Relaxed structures from a DFT study of an O vacancy near the interface of SiO2 on relaxed Si0.25Ge0.75(001)

They can include metastable forms and reference structures, such as a clean host or a free molecule. Learned potentials proposed many of the starting structures, and made any amorphous part.

A reaction's end (Ge70H6O72Si66), relaxed in r2SCAN:
214
Lattice="11.2212 0 0 0 11.2212 0 0.0683 0.5976 30.4881" pbc="T T T"
O 10.589 5.56 0.1
O 11.158 0.317 0.357
O 3.586 11.131 0.431
Ge 6.689 1.175 0.493
Ge 1.688 7.426 0.491
O 5.385 9.305 0.451
Si 4.811 4.832 0.71
Si 6.694 6.395 0.731
Si 0.986 1.491 0.815
Si 10.101 10.376 0.833
Si 9.641 4.497 0.886
Si 5.891 8.382 1.716
Si 2.78 0.379 1.815
Ge 5.683 2.939 1.918
Ge 2.923 5.817 1.877
Ge 8.356 0.189 2.032
Ge 0.115 8.646 1.966
Ge 11.058 3.039 2.106
Ge 8.324 5.754 2.324
Ge 4.191 1.604 3.325
Ge 1.468 4.405 3.332
Ge 4.315 7.267 3.289
Ge 7.06 9.822 3.324
Ge 1.599 10.028 3.316
Ge 9.878 7.27 3.424
Ge 9.724 1.596 3.52
Ge 7.026 4.191 3.585
Ge 0.051 0.133 4.749
Si 2.929 8.622 4.749
Ge 5.601 11.307 4.691
Si 2.842 3.002 4.754
Ge 5.585 5.742 4.794
Ge 0.045 5.782 4.78
Si 8.491 8.608 4.826
Si 8.448 2.938 4.99
Ge 1.453 1.591 6.136
Ge 1.489 7.219 6.127
Ge 7.082 7.16 6.149
Ge 7.01 1.483 6.193
Si 4.189 4.356 6.175
Si 9.874 4.376 6.205
Si 4.245 9.971 6.16
Si 9.87 9.974 6.174
Ge 5.649 8.586 7.54
Ge 2.86 0.151 7.553
Ge 0.042 2.977 7.57
Ge 5.601 2.951 7.558
Ge 2.834 5.765 7.566
Ge 8.478 5.755 7.59
Ge 0.043 8.587 7.565
Ge 8.476 11.336 7.583
Ge 4.219 1.569 9.023
Ge 9.856 1.566 8.992
Ge 7.064 4.319 8.992
Ge 1.45 4.351 9.007
Ge 4.242 7.186 8.976
Ge 9.856 7.185 9.018
Ge 7.067 9.938 9.002
Ge 1.47 9.962 9.007
Si 8.482 2.949 10.389
Si 2.853 2.989 10.404
Ge 5.625 5.743 10.38
Ge 11.241 5.727 10.423
Si 2.878 8.571 10.395
Si 8.448 8.573 10.399
Ge 0.035 11.366 10.415
Ge 5.651 11.356 10.412
Si 9.82 9.949 11.739
Ge 1.474 1.597 11.8
Ge 7.099 1.569 11.798
Si 9.828 4.312 11.782
Si 4.221 4.362 11.77
Ge 1.492 7.142 11.777
Ge 7.045 7.165 11.779
Si 4.255 9.939 11.773
Ge 5.658 3.034 13.143
Ge 11.205 8.538 13.074
Ge 11.249 2.991 13.218
Ge 2.882 5.72 13.248
Ge 8.428 5.699 13.154
Ge 5.605 8.546 13.213
Ge 8.493 11.327 13.203
Ge 2.91 11.364 13.153
Ge 1.414 9.925 14.428
Ge 9.866 7.077 14.523
Ge 4.352 1.586 14.567
Ge 9.851 1.574 14.634
Ge 7.105 9.871 14.621
Ge 1.461 4.331 14.716
Ge 6.983 4.426 14.676
Ge 4.212 7.172 14.726
Si 8.406 2.986 15.948
Ge 0.084 11.317 15.946
Si 2.883 2.852 16.023
Si 8.538 8.446 15.957
Si 2.692 8.585 15.956
Ge 5.771 11.354 16.001
Ge 0.035 5.814 16.104
Ge 5.658 5.879 16.257
Ge 3.761 10.405 17.019
Si 2.022 0.866 17.114
Si 10.308 9.492 17.12
Si 0.844 7.825 17.253
Si 7.207 1.547 17.353
Si 4.238 4.252 17.394
Ge 9.758 4.322 17.41
Si 7.276 7.248 17.6
H 10.673 3.322 18.137
O 4.131 7.457 18.247
O 8.409 0.906 18.309
O 3.177 4.963 18.515
H 3.602 6.702 18.539
O 6.708 8.523 18.516
H 3.969 10.125 18.507
Si 5.518 2.645 18.559
O 9.871 9.934 18.655
O 1.817 0.808 18.775
O 1.045 7.65 18.903
H 4.005 8.142 18.911
O 4.302 1.622 18.983
Si 8.654 5.797 18.983
Si 9.017 11.093 19.396
O 9.856 6.716 19.637
Si 2.873 1.573 19.736
O 0.759 5.184 19.666
Si 2.245 4.578 19.798
Si 0.225 6.698 19.933
O 2.178 3.002 19.962
O 6.181 3.129 19.96
Si 6.731 9.155 19.998
O 7.726 10.417 20.122
O 7.937 5.047 20.262
O 10.004 0.619 20.467
O 5.235 9.619 20.482
Si 6.645 4.327 20.92
O 5.447 5.407 21
O 7.209 7.999 21.045
O 3.177 0.954 21.179
O 2.849 5.175 21.163
O 3.91 7.521 21.297
O 0.537 7.155 21.45
Si 4.125 5.974 21.708
Si 4.434 8.98 21.755
Si 10.563 11.459 21.949
O 3.159 9.827 22.234
O 9.998 9.963 22.176
O 0.95 11.397 22.202
O 6.915 3.623 22.346
Si 2.559 11.33 22.394
Si 6.948 7.964 22.642
O 5.548 8.759 22.931
O 9.952 1.262 23.032
Si 0.463 6.914 23.042
O 6.88 6.439 23.149
O 4.181 5.804 23.314
O 10.983 5.501 23.38
O 8.141 8.639 23.448
Si 9.649 9.153 23.518
O 1.913 7.001 23.739
O 10.757 8.026 23.738
O 3.094 0.666 23.816
Si 6.58 3.081 23.836
O 5.193 2.259 23.962
O 7.711 2.007 24.253
Si 9.32 1.969 24.337
O 9.829 3.477 24.376
Si 3.17 6.32 24.477
Si 10.119 5.015 24.656
Si 7.156 5.912 24.664
Si 4.107 1.426 24.833
O 6.568 4.404 24.793
O 9.654 10.105 24.784
O 8.756 5.861 24.861
O 2.742 5.05 25.361
O 3.901 7.412 25.414
O 9.76 1.244 25.719
O 3.224 2.49 25.659
O 6.489 6.988 25.687
O 4.796 11.64 25.921
O 10.98 5.171 26.006
Si 10.208 10.941 26.006
O 0.604 10.827 26.097
Si 3.22 3.914 26.397
Si 5.163 7.622 26.412
O 5.216 9.195 26.811
O 4.66 4.256 27.038
Si 4.523 10.627 27.177
O 2.913 10.483 27.317
O 9.586 10.31 27.361
Si 1.427 11.059 27.478
O 2.211 3.856 27.631
Si 10.745 5.107 27.596
O 1.327 1.406 27.806
O 4.986 6.766 27.778
O 9.244 5.618 27.945
O 10.956 3.587 28.159
Si 5.238 5.216 28.198
O 6.804 4.818 28.308
O 0.604 6.119 28.27
Si 1.189 2.891 28.397
O 0.658 10.241 28.649
O 5.045 11.176 28.632
Si 10.318 9.765 28.696
O 10.36 8.168 28.878
Si 8.078 5.467 29.053
Si 0.198 7.092 29.507
O 4.529 4.998 29.635
H 7.452 2.324 29.741
O 7.548 6.864 29.734
O 9.514 10.402 29.937
O 1.577 2.854 29.957
O 8.666 4.499 30.235
Si 5.11 11.346 30.272
H 2.759 9.047 30.447

A reaction's end (Ge70H6O72Si66), relaxed in r2SCAN:
214
Lattice="11.2212 0 0 0 11.2212 0 0.0683 0.5976 30.4881" pbc="T T T"
O 10.586 5.564 0.106
O 11.154 0.319 0.357
O 3.587 11.134 0.434
Ge 6.691 1.177 0.497
Ge 1.686 7.425 0.486
O 5.382 9.307 0.46
Si 4.807 4.829 0.713
Si 6.691 6.394 0.728
Si 0.984 1.494 0.807
Si 10.099 10.377 0.832
Si 9.638 4.498 0.885
Si 5.892 8.38 1.718
Si 2.777 0.383 1.815
Ge 5.685 2.94 1.922
Ge 2.921 5.818 1.875
Ge 8.356 0.19 2.033
Ge 0.116 8.646 1.962
Ge 11.057 3.04 2.101
Ge 8.321 5.755 2.323
Ge 4.191 1.604 3.325
Ge 1.468 4.405 3.328
Ge 4.314 7.266 3.287
Ge 7.061 9.821 3.323
Ge 1.599 10.028 3.312
Ge 9.878 7.271 3.42
Ge 9.726 1.597 3.517
Ge 7.027 4.192 3.586
Ge 0.053 0.134 4.744
Si 2.929 8.623 4.745
Ge 5.602 11.305 4.688
Si 2.842 3.003 4.751
Ge 5.584 5.743 4.791
Ge 0.045 5.782 4.776
Si 8.493 8.609 4.823
Si 8.452 2.938 4.987
Ge 1.454 1.59 6.132
Ge 1.49 7.219 6.122
Ge 7.082 7.161 6.144
Ge 7.013 1.482 6.188
Si 4.189 4.358 6.17
Si 9.877 4.376 6.201
Si 4.247 9.969 6.157
Si 9.873 9.975 6.169
Ge 2.862 0.15 7.546
Ge 5.603 2.953 7.549
Ge 5.651 8.585 7.538
Ge 0.045 2.977 7.567
Ge 2.836 5.765 7.562
Ge 8.479 5.755 7.58
Ge 0.045 8.588 7.557
Ge 8.479 11.337 7.579
Ge 4.224 1.569 9.011
Ge 9.859 1.566 8.99
Ge 1.456 4.35 9.004
Ge 7.068 4.319 8.982
Ge 4.245 7.183 8.973
Ge 9.855 7.185 9.005
Ge 7.072 9.939 8.998
Ge 1.472 9.961 8.999
Si 2.862 2.985 10.398
Si 8.482 2.951 10.383
Ge 5.632 5.738 10.374
Ge 11.237 5.727 10.408
Si 2.88 8.571 10.388
Si 8.452 8.571 10.391
Ge 0.041 11.364 10.409
Ge 5.656 11.363 10.402
Si 9.826 9.945 11.732
Ge 1.484 1.593 11.792
Ge 7.102 1.574 11.796
Si 9.83 4.315 11.772
Si 4.238 4.351 11.765
Ge 1.486 7.139 11.76
Ge 7.05 7.163 11.771
Si 4.259 9.946 11.756
Ge 11.208 8.533 13.071
Ge 0.036 2.994 13.198
Ge 5.662 3.023 13.163
Ge 2.87 5.699 13.213
Ge 8.44 5.706 13.152
Ge 5.615 8.562 13.19
Ge 8.493 11.322 13.189
Ge 2.925 11.367 13.151
Ge 1.412 9.936 14.416
Ge 9.874 7.078 14.529
Ge 4.357 1.571 14.591
Ge 9.876 1.558 14.605
Ge 7.102 9.882 14.615
Ge 1.47 4.319 14.701
Ge 7.01 4.424 14.678
Ge 4.171 7.196 14.653
Si 8.549 8.476 15.943
Si 2.68 8.587 15.93
Ge 0.099 11.319 15.947
Si 2.862 2.826 16.026
Si 8.476 2.956 15.96
Ge 5.774 11.338 16.028
Ge 0.072 5.819 16.087
Ge 5.593 5.942 16.186
Si 2.034 0.83 17.137
Si 10.325 9.497 17.11
Ge 3.779 10.352 17.054
H 7.187 4.397 17.212
Si 0.851 7.822 17.256
Si 7.201 1.539 17.38
Si 4.174 4.253 17.393
Ge 9.888 4.317 17.436
Si 7.33 7.302 17.616
H 10.852 3.295 18.061
O 7.072 4.439 18.181
O 8.421 0.901 18.312
H 6.309 5.038 18.272
O 3.164 5.083 18.445
O 6.643 8.514 18.533
H 3.98 9.978 18.519
Si 5.51 2.643 18.634
O 9.895 9.938 18.644
O 1.815 0.797 18.792
O 1.014 7.676 18.903
O 4.312 1.562 18.991
Si 8.672 5.729 19.038
Si 9.036 11.086 19.396
Si 2.874 1.594 19.73
Si 2.276 4.643 19.737
O 0.771 5.213 19.665
O 9.849 6.706 19.692
O 2.228 3.056 19.831
Si 0.221 6.717 19.951
Si 6.715 9.167 20.013
O 6.077 3.085 20.108
O 7.75 10.398 20.108
O 8.003 5.023 20.395
O 10.014 0.615 20.47
O 5.25 9.689 20.504
Si 6.669 4.304 20.991
O 5.503 5.436 21.007
O 2.896 5.175 21.121
O 7.181 8.009 21.061
O 3.113 1.04 21.211
O 3.934 7.539 21.249
O 0.565 7.173 21.462
Si 4.152 5.996 21.675
Si 4.421 9.002 21.729
Si 10.545 11.457 21.964
O 3.139 9.853 22.189
O 9.981 9.959 22.177
O 0.926 11.403 22.247
O 6.933 3.631 22.429
Si 2.54 11.349 22.4
Si 6.917 7.979 22.66
O 5.512 8.77 22.933
O 9.898 1.255 23.032
Si 0.465 6.925 23.051
O 6.857 6.459 23.185
O 4.172 5.829 23.284
O 10.997 5.503 23.381
O 8.112 8.662 23.459
Si 9.629 9.153 23.52
O 10.731 8.018 23.738
O 3.1 0.651 23.826
O 1.906 7.022 23.766
Si 6.577 3.091 23.908
O 5.192 2.264 24.008
O 7.707 2.023 24.344
Si 9.319 1.971 24.357
O 9.846 3.473 24.368
Si 3.179 6.326 24.466
Si 10.125 5.013 24.65
Si 7.158 5.925 24.69
O 6.551 4.425 24.85
O 9.655 10.108 24.785
Si 4.098 1.417 24.852
O 8.76 5.854 24.856
O 2.765 5.043 25.342
O 3.92 7.404 25.414
O 9.798 1.245 25.726
O 3.202 2.474 25.672
O 6.513 7.003 25.727
O 4.787 11.631 25.939
O 10.979 5.166 26.007
Si 10.22 10.934 26.008
O 0.614 10.802 26.107
Si 3.209 3.909 26.392
Si 5.167 7.617 26.428
O 5.21 9.188 26.838
O 4.645 4.232 27.055
Si 4.521 10.62 27.195
O 9.586 10.311 27.362
O 2.913 10.479 27.35
Si 1.426 11.053 27.492
O 2.183 3.864 27.614
Si 10.736 5.104 27.594
O 1.313 1.403 27.806
O 4.971 6.75 27.785
O 9.234 5.616 27.942
O 10.94 3.585 28.165
Si 5.227 5.2 28.204
O 6.794 4.808 28.317
O 0.593 6.116 28.272
Si 1.176 2.891 28.39
O 5.052 11.179 28.643
Si 10.312 9.766 28.699
O 0.652 10.241 28.665
O 10.352 8.169 28.882
Si 8.07 5.463 29.051
Si 0.191 7.092 29.506
O 4.52 4.986 29.644
H 7.454 2.324 29.745
O 7.542 6.862 29.732
O 1.574 2.854 29.949
O 9.505 10.402 29.941
O 8.663 4.499 30.235
Si 5.112 11.348 30.28
H 2.759 9.045 30.446

A reaction's end (Ge70H6O72Si66), relaxed in r2SCAN:
214
Lattice="11.2212 0 0 0 11.2212 0 0.0683 0.5976 30.4881" pbc="T T T"
O 10.562 5.546 0.088
O 11.125 0.325 0.338
O 3.564 11.129 0.43
Ge 6.67 1.173 0.503
Ge 1.657 7.417 0.461
O 5.352 9.294 0.478
Si 4.783 4.797 0.703
Si 6.663 6.367 0.7
Si 0.961 1.487 0.816
Si 10.073 10.378 0.819
Si 9.621 4.483 0.881
Si 5.879 8.356 1.716
Si 2.755 0.376 1.813
Ge 2.897 5.811 1.85
Ge 5.667 2.934 1.931
Ge 0.095 8.647 1.942
Ge 8.339 0.191 2.029
Ge 11.04 3.038 2.105
Ge 8.299 5.752 2.302
Ge 4.167 1.603 3.321
Ge 1.45 4.411 3.317
Ge 4.292 7.255 3.272
Ge 7.043 9.819 3.311
Ge 1.578 10.024 3.301
Ge 9.854 7.275 3.398
Ge 9.704 1.599 3.515
Ge 7.011 4.197 3.58
Ge 0.038 0.14 4.733
Si 2.825 3.014 4.74
Si 2.913 8.624 4.73
Ge 5.585 11.31 4.676
Ge 5.567 5.749 4.781
Ge 0.025 5.794 4.758
Si 8.478 8.621 4.806
Si 8.435 2.949 4.981
Ge 1.435 1.606 6.116
Ge 1.467 7.231 6.107
Ge 7.063 7.182 6.123
Si 4.227 9.98 6.141
Ge 6.991 1.496 6.176
Si 4.171 4.371 6.159
Si 9.859 4.395 6.188
Si 9.854 9.988 6.154
Ge 2.847 0.172 7.527
Ge 5.586 2.973 7.538
Ge 2.818 5.784 7.546
Ge 0.027 8.609 7.542
Ge 5.634 8.605 7.521
Ge 0.031 2.999 7.55
Ge 8.463 5.789 7.559
Ge 8.463 11.357 7.563
Ge 4.202 1.593 8.997
Ge 9.839 1.596 8.969
Ge 1.439 4.373 8.989
Ge 7.044 4.366 8.953
Ge 4.219 7.213 8.954
Ge 9.838 7.213 8.995
Ge 1.45 9.992 8.976
Ge 7.053 9.963 8.979
Si 8.473 3.014 10.338
Si 2.842 3.013 10.387
Ge 5.601 5.773 10.358
Ge 11.233 5.763 10.393
Si 2.854 8.607 10.364
Si 8.434 8.604 10.377
Ge 0.026 11.399 10.388
Ge 5.64 11.391 10.379
Ge 7.082 1.651 11.723
Ge 7.022 7.198 11.75
Si 4.23 9.979 11.729
Si 9.811 9.988 11.711
Ge 1.462 1.627 11.784
Si 4.201 4.393 11.757
Si 9.826 4.356 11.752
Ge 1.473 7.179 11.753
Ge 5.648 3.066 13.121
Ge 8.428 5.747 13.116
Ge 11.185 8.565 13.059
Ge 2.907 11.4 13.137
Ge 8.493 11.444 13.102
Ge 0.029 3.043 13.197
Ge 2.851 5.753 13.231
Ge 5.576 8.598 13.162
Ge 1.402 9.959 14.402
Ge 9.8 7.154 14.52
Ge 7.06 10.04 14.453
Ge 4.329 1.642 14.56
Ge 9.855 1.625 14.601
Ge 7.005 4.452 14.63
Ge 1.432 4.379 14.733
Ge 4.199 7.203 14.684
Si 8.445 8.678 15.787
Si 8.401 3.003 15.946
Si 2.648 8.588 15.93
Ge 0.099 11.376 15.917
Si 2.891 2.912 16.041
Ge 5.744 11.389 15.96
Ge 11.172 5.844 16.122
Ge 5.699 5.924 16.159
Si 10.268 9.556 17.026
Ge 3.766 10.38 17.007
Si 2.045 0.884 17.104
Si 0.758 7.855 17.235
Si 7.208 1.545 17.328
Si 4.311 4.326 17.376
H 8.724 6.677 17.419
Si 7.355 7.339 17.379
Ge 9.803 4.238 17.468
H 10.801 3.196 18.017
O 8.398 0.921 18.315
Si 5.544 2.649 18.541
O 3.326 5.13 18.477
O 6.823 8.485 18.486
H 4.008 10.036 18.475
O 9.869 9.953 18.585
O 1.846 0.813 18.766
O 7.288 6.049 18.918
O 0.862 7.726 18.896
O 4.356 1.588 18.954
Si 8.785 5.367 19.356
Si 9.042 11.096 19.37
O 0.905 5.24 19.641
Si 2.917 1.599 19.694
Si 2.402 4.654 19.724
H 6.659 6.185 19.652
O 2.293 3.07 19.789
O 9.852 6.502 19.843
O 6.226 3.071 19.96
Si 0.245 6.684 19.967
Si 6.806 9.123 19.967
O 7.793 10.384 20.127
O 10.041 0.601 20.446
O 5.314 9.607 20.427
O 8.242 4.584 20.693
Si 6.736 4.095 21.073
O 3.039 5.11 21.129
O 5.672 5.347 21.059
O 7.242 7.967 21.051
O 3.159 1.03 21.175
O 4.086 7.461 21.267
O 0.62 7.148 21.467
Si 4.29 5.921 21.705
Si 4.506 8.968 21.688
Si 10.582 11.433 21.934
O 3.204 9.818 22.104
O 10.039 9.928 22.159
O 0.97 11.377 22.196
Si 2.586 11.309 22.344
O 6.774 3.355 22.474
Si 6.983 7.969 22.658
O 5.596 8.801 22.906
O 9.924 1.219 23.013
Si 0.521 6.89 23.056
O 6.886 6.453 23.201
O 4.264 5.747 23.31
O 11.02 5.485 23.383
O 8.197 8.62 23.452
Si 9.707 9.134 23.515
O 1.976 6.934 23.742
O 10.826 8.015 23.747
O 3.125 0.58 23.791
Si 6.576 2.977 24.021
O 5.19 2.19 24.192
Si 9.355 1.931 24.348
O 9.81 3.458 24.301
O 7.74 1.933 24.424
Si 3.234 6.239 24.466
Si 10.136 4.979 24.638
Si 7.189 5.896 24.701
O 9.722 10.102 24.771
Si 4.047 1.311 24.909
O 6.617 4.38 24.852
O 8.793 5.851 24.855
O 2.813 4.948 25.325
O 3.947 7.336 25.411
O 9.905 1.24 25.707
O 3.115 2.357 25.709
O 6.532 6.95 25.753
O 10.98 5.077 26.004
Si 10.274 10.918 26.01
O 4.714 11.501 25.975
O 0.66 10.754 26.153
Si 3.195 3.81 26.399
Si 5.171 7.534 26.454
O 5.196 9.092 26.91
O 4.642 4.09 27.065
O 9.59 10.312 27.349
Si 4.5 10.524 27.262
O 2.9 10.38 27.47
O 2.159 3.834 27.613
Si 10.72 5.052 27.592
Si 1.429 11.003 27.563
O 4.945 6.626 27.773
O 1.331 1.357 27.864
O 9.211 5.557 27.922
O 10.929 3.541 28.181
Si 5.214 5.083 28.204
O 6.787 4.72 28.313
O 0.558 6.094 28.253
Si 1.17 2.858 28.413
Si 10.272 9.747 28.704
O 0.614 10.211 28.716
O 5.066 11.142 28.665
O 10.305 8.146 28.864
Si 8.052 5.409 29.04
Si 0.157 7.076 29.486
O 4.51 4.89 29.647
H 7.415 2.311 29.737
O 7.509 6.812 29.699
O 9.46 10.391 29.936
O 1.571 2.859 29.969
O 8.653 4.466 30.234
Si 5.098 11.336 30.301
H 2.732 9.031 30.411

A reaction's end (Ge70H6O72Si66), relaxed in r2SCAN:
214
Lattice="11.2212 0 0 0 11.2212 0 0.0683 0.5976 30.4881" pbc="T T T"
O 10.64 5.535 0.151
O 11.186 0.354 0.364
O 3.595 11.162 0.421
Ge 6.705 1.189 0.493
Ge 1.722 7.454 0.536
O 5.385 9.329 0.462
Si 4.821 4.84 0.731
Si 1.006 1.532 0.839
Si 6.688 6.423 0.756
Si 9.635 4.507 0.908
Si 10.123 10.421 0.851
Si 5.894 8.407 1.728
Si 2.802 0.402 1.817
Ge 5.707 2.952 1.927
Ge 2.942 5.827 1.901
Ge 8.37 0.214 2.047
Ge 0.132 8.678 1.98
Ge 11.052 3.05 2.133
Ge 8.332 5.782 2.337
Ge 4.218 1.613 3.328
Ge 1.479 4.413 3.34
Ge 4.336 7.278 3.305
Ge 7.08 9.835 3.328
Ge 1.626 10.049 3.321
Ge 9.9 7.288 3.428
Ge 9.738 1.602 3.545
Ge 7.05 4.202 3.591
Ge 5.624 0.094 4.694
Ge 0.077 0.142 4.756
Si 2.861 3.007 4.752
Ge 5.609 5.75 4.799
Ge 0.064 5.795 4.783
Si 2.949 8.634 4.751
Si 8.512 8.618 4.828
Si 8.467 2.952 5.001
Ge 1.481 1.595 6.137
Ge 1.513 7.227 6.123
Ge 7.109 7.163 6.149
Ge 7.033 1.489 6.194
Si 4.213 4.359 6.169
Si 9.9 4.384 6.206
Si 4.272 9.974 6.159
Si 9.898 9.977 6.171
Ge 2.888 0.15 7.548
Ge 5.675 8.586 7.535
Ge 0.07 2.98 7.565
Ge 5.623 2.954 7.552
Ge 2.861 5.768 7.554
Ge 8.506 5.759 7.588
Ge 0.07 8.588 7.558
Ge 8.505 11.341 7.573
Ge 4.252 1.562 9.012
Ge 9.888 1.562 8.982
Ge 1.487 4.349 8.992
Ge 7.093 4.315 8.981
Ge 4.271 7.178 8.965
Ge 9.892 7.182 9.008
Ge 7.105 9.936 8.986
Ge 1.501 9.955 8.998
Si 8.512 2.942 10.372
Si 2.886 2.982 10.385
Ge 0.058 5.72 10.404
Ge 5.656 5.735 10.368
Si 2.909 8.559 10.383
Si 8.485 8.57 10.38
Ge 5.691 11.349 10.392
Ge 0.067 11.356 10.4
Ge 7.084 7.162 11.75
Si 4.3 9.926 11.741
Si 9.856 9.937 11.726
Ge 1.508 1.589 11.773
Ge 7.138 1.555 11.783
Si 4.26 4.342 11.752
Si 9.868 4.303 11.751
Ge 1.528 7.123 11.767
Ge 5.695 3.01 13.127
Ge 8.475 5.697 13.11
Ge 11.235 8.517 13.059
Ge 2.964 11.36 13.105
Ge 0.056 2.975 13.186
Ge 2.917 5.684 13.227
Ge 5.655 8.543 13.186
Ge 8.531 11.312 13.19
Ge 1.47 9.923 14.364
Ge 4.39 1.554 14.546
Ge 9.894 7.053 14.512
Ge 9.889 1.562 14.613
Ge 7.057 4.405 14.621
Ge 7.143 9.864 14.614
Ge 1.491 4.289 14.687
Ge 4.277 7.137 14.669
Si 8.454 2.98 15.934
Si 2.752 8.563 15.855
Ge 0.149 11.302 15.894
Si 2.911 2.803 15.989
Si 8.557 8.423 15.952
Ge 5.802 11.337 16.002
Ge 0.074 5.773 16.069
Ge 5.736 5.833 16.183
Si 10.383 9.46 17.025
Ge 3.82 10.323 17.019
Si 2.082 0.798 17.104
Si 0.943 7.771 17.166
Si 7.217 1.574 17.341
Si 4.271 4.257 17.29
Ge 9.834 4.278 17.407
Si 7.328 7.171 17.593
H 10.756 3.25 18.08
O 8.454 0.941 18.273
O 3.268 5.119 18.304
Si 5.503 2.675 18.538
H 4.022 9.946 18.482
O 6.628 8.323 18.583
O 9.972 9.979 18.576
O 1.877 0.738 18.763
O 1.236 7.619 18.772
O 4.363 1.591 19.031
Si 8.752 5.763 18.977
Si 9.04 11.095 19.322
O 0.825 5.284 19.409
Si 2.297 4.678 19.539
O 2.196 3.083 19.578
O 9.939 6.714 19.58
Si 2.873 1.639 19.676
H 10.846 9.214 19.777
O 6.094 3.329 19.897
Si 0.332 6.816 19.909
Si 6.735 9.101 19.994
O 7.762 10.344 19.962
O 7.977 5.092 20.27
O 9.996 0.535 20.466
O 11.239 8.687 20.509
O 5.277 9.653 20.464
Si 6.616 4.468 20.894
O 2.986 5.081 20.94
O 5.517 5.644 21.033
O 3.012 1.194 21.212
O 3.774 7.595 21.156
O 7.271 8.091 21.155
H 10.634 8.751 21.259
O 0.764 6.596 21.476
Si 4.06 6.062 21.588
Si 4.361 9.015 21.651
Si 10.505 11.559 22.001
O 3.131 9.95 22.079
O 0.878 11.399 22.244
O 6.807 3.697 22.3
Si 2.499 11.416 22.361
O 9.811 10.178 22.471
Si 6.868 8.042 22.726
O 9.951 1.553 22.903
O 5.4 8.729 22.892
Si 0.327 6.64 23.003
O 10.373 7.753 23.101
O 3.964 5.943 23.2
O 6.9 6.512 23.22
O 10.852 5.259 23.479
O 7.948 8.832 23.624
Si 9.541 9.035 23.573
O 3.041 0.661 23.814
Si 6.474 3.126 23.773
O 5.123 2.251 23.925
O 1.619 6.956 23.938
O 7.649 2.089 24.144
Si 9.234 1.915 24.309
Si 3.028 6.344 24.464
Si 7.082 5.901 24.71
Si 4.065 1.412 24.826
O 6.405 4.426 24.755
Si 10.048 4.883 24.826
O 9.829 3.295 24.861
O 8.665 5.715 24.969
O 10.066 9.414 25.02
O 2.784 5.01 25.326
O 9.468 0.741 25.384
O 3.8 7.424 25.395
O 3.204 2.459 25.698
O 6.399 6.972 25.728
O 4.776 11.619 25.898
Si 10.211 10.677 25.987
O 10.977 5.258 26.082
O 0.574 10.95 26.148
Si 3.221 3.902 26.403
Si 5.052 7.61 26.413
O 5.127 9.181 26.821
O 4.657 4.214 27.075
Si 4.489 10.638 27.179
O 2.88 10.553 27.35
O 9.563 10.234 27.398
Si 1.396 11.125 27.533
O 2.191 3.896 27.625
Si 10.757 5.176 27.669
O 4.863 6.747 27.774
O 1.303 1.457 27.906
O 9.254 5.692 28.001
O 10.954 3.656 28.235
Si 5.211 5.218 28.208
O 6.798 4.891 28.297
O 0.631 6.18 28.323
Si 1.191 2.958 28.451
O 5.051 11.182 28.625
O 0.639 10.255 28.673
Si 10.306 9.767 28.753
O 10.352 8.184 29.011
Si 8.063 5.522 29.074
Si 0.224 7.116 29.586
H 7.477 2.341 29.747
O 4.541 4.989 29.662
O 7.531 6.915 29.756
O 1.604 2.938 30.006
O 9.505 10.462 29.963
O 8.643 4.543 30.253
Si 5.118 11.363 30.265
H 2.785 9.07 30.474
